Relaxed structures: Si0.59375Ge0.34375Sn0.0625/Si0.71875Ge0.21875Sn0.0625 on Si0.34375Ge0.65625(001)

Each layer is strained to the substrate's lattice, and an alloy is one quasirandom cell.

Bulk Si0.59375Ge0.34375Sn0.0625, strained in its (001) plane (11 Ge, 19 Si and 2 Sn atoms), relaxed in r2SCAN+rVV10:
32
Lattice="7.8842 0 0 0 7.8842 0 0 0 11.1247" pbc="T T T"
Si 3.975 3.953 0.682
Ge 3.95 7.871 0.711
Si 7.85 4.061 0.78
Si 7.876 7.76 0.818
Ge 2.006 3.994 2.058
Si 5.876 3.963 2.088
Si 1.964 7.83 2.109
Si 5.919 7.86 2.134
Ge 2 1.961 3.438
Si 5.882 1.986 3.42
Si 1.997 5.917 3.484
Si 5.884 5.894 3.464
Si 3.974 1.959 4.832
Ge 7.849 2.072 4.788
Si 7.88 5.813 4.757
Si 3.946 5.92 4.809
Ge 3.951 3.965 6.171
Si 7.876 3.977 6.212
Ge 3.955 7.854 6.226
Sn 7.875 7.854 6.28
Ge 1.965 3.97 7.592
Ge 5.92 3.999 7.621
Si 5.799 7.836 7.732
Si 2.087 7.865 7.705
Ge 2.094 1.975 8.997
Ge 5.795 1.97 8.991
Ge 1.987 5.918 9.104
Si 5.896 5.922 9.098
Si 3.949 2.007 10.476
Sn 7.883 1.956 10.487
Si 3.974 5.877 10.461
Si 7.85 5.924 10.471

Bulk Si0.71875Ge0.21875Sn0.0625, strained in its (001) plane (7 Ge, 23 Si and 2 Sn atoms), relaxed in r2SCAN+rVV10:
32
Lattice="7.8842 0 0 0 7.8842 0 0 0 11.0343" pbc="T T T"
Ge 7.869 0 0.667
Si 0.037 3.943 0.663
Si 3.952 0.118 0.771
Si 3.9 3.829 0.766
Si 5.907 0.136 2.037
Ge 5.933 3.811 2.014
Ge 1.975 0.015 2.136
Si 1.951 3.925 2.111
Si 1.954 2 3.504
Si 5.931 1.951 3.493
Si 1.974 5.884 3.494
Sn 5.906 5.935 3.474
Si 3.947 1.972 4.834
Si 7.881 1.969 4.828
Si 0.109 5.915 4.927
Si 3.83 5.911 4.936
Si 0.02 0.036 6.201
Si 3.924 0.016 6.228
Si 3.955 3.925 6.209
Si 7.874 3.907 6.182
Si 5.935 0.01 7.548
Si 5.93 3.93 7.541
Si 1.954 0.052 7.554
Ge 1.958 3.883 7.55
Si 1.972 1.944 8.935
Si 5.912 1.978 8.912
Ge 1.868 5.939 8.883
Si 6.023 5.904 8.856
Ge 0.015 1.995 10.287
Ge 3.924 1.969 10.313
Si 7.857 5.891 10.328
Sn 3.974 5.918 10.366

A superlattice of the two layers (25 Ge, 66 Si and 5 Sn atoms), relaxed in r2SCAN:
96
Lattice="7.8842 0 0 0 7.8842 0 0 0 33.2385" pbc="T T T"
Si 0.023 0.009 0.75
Ge 3.911 0.011 0.733
Si 3.949 3.922 0.678
Si 7.874 3.924 0.732
Si 5.885 3.94 2.048
Ge 1.996 3.929 2.071
Si 1.942 7.881 2.132
Si 5.935 7.878 2.088
Si 5.876 1.982 3.414
Si 1.974 5.91 3.445
Si 5.908 5.894 3.414
Ge 2.003 1.957 3.509
Ge 7.829 2.071 4.814
Si 7.878 5.812 4.754
Si 3.949 5.921 4.765
Si 3.989 1.955 4.86
Ge 3.96 3.979 6.17
Si 7.871 3.984 6.225
Ge 3.964 7.837 6.231
Sn 7.871 7.846 6.3
Ge 1.969 3.975 7.601
Ge 5.92 4.01 7.639
Si 2.095 7.861 7.72
Si 5.796 7.829 7.757
Ge 2.101 1.977 9.018
Ge 5.792 1.974 9.013
Ge 1.99 5.918 9.129
Si 5.896 5.921 9.125
Sn 0 1.956 10.519
Si 3.952 2.016 10.513
Si 3.98 5.872 10.491
Si 7.846 5.926 10.497
Si 3.98 3.963 11.863
Si 7.848 4.071 11.937
Ge 3.959 7.867 11.861
Si 7.87 7.752 11.981
Ge 1.993 4.017 13.232
Si 5.893 3.973 13.275
Si 1.973 7.814 13.251
Si 5.912 7.858 13.312
Ge 1.996 1.949 14.548
Si 5.892 1.986 14.601
Si 1.998 5.938 14.684
Si 5.887 5.902 14.672
Ge 0.007 2.004 15.954
Si 3.935 1.974 15.961
Si 0 5.891 15.99
Si 3.944 5.918 16.041
Si 3.947 0.031 17.335
Si 3.897 3.919 17.334
Si 0.046 3.952 17.358
Ge 7.877 7.883 17.354
Ge 5.906 3.836 18.649
Si 5.879 0.114 18.668
Ge 2.005 0.002 18.779
Si 1.981 3.942 18.759
Si 1.983 2 20.138
Si 5.902 1.951 20.11
Sn 5.901 5.939 20.141
Si 1.984 5.886 20.158
Si 7.877 1.968 21.442
Si 3.95 1.972 21.495
Si 0.112 5.916 21.584
Si 3.832 5.912 21.609
Si 0.02 0.044 22.849
Si 7.872 3.899 22.828
Si 3.925 0.019 22.896
Si 3.957 3.923 22.874
Si 5.937 0.012 24.212
Si 1.951 0.056 24.217
Ge 1.955 3.878 24.211
Si 5.933 3.927 24.204
Si 6.023 5.904 25.524
Si 1.971 1.942 25.607
Si 5.911 1.977 25.583
Ge 1.866 5.938 25.551
Ge 0.014 1.993 26.959
Ge 3.923 1.968 26.993
Sn 3.975 5.917 27.048
Si 7.854 5.89 27.001
Si 0.033 3.94 28.371
Ge 7.864 7.883 28.38
Si 3.95 0.12 28.499
Si 3.899 3.825 28.492
Ge 5.94 3.804 29.74
Si 5.911 0.14 29.767
Si 1.937 3.921 29.831
Ge 1.964 0.014 29.862
Si 5.944 1.95 31.24
Si 1.935 2 31.237
Si 1.958 5.877 31.219
Sn 5.914 5.933 31.197
Si 3.936 1.987 32.542
Si 0.001 1.966 32.617
Si 3.827 5.888 32.635
Si 0.105 5.909 32.676
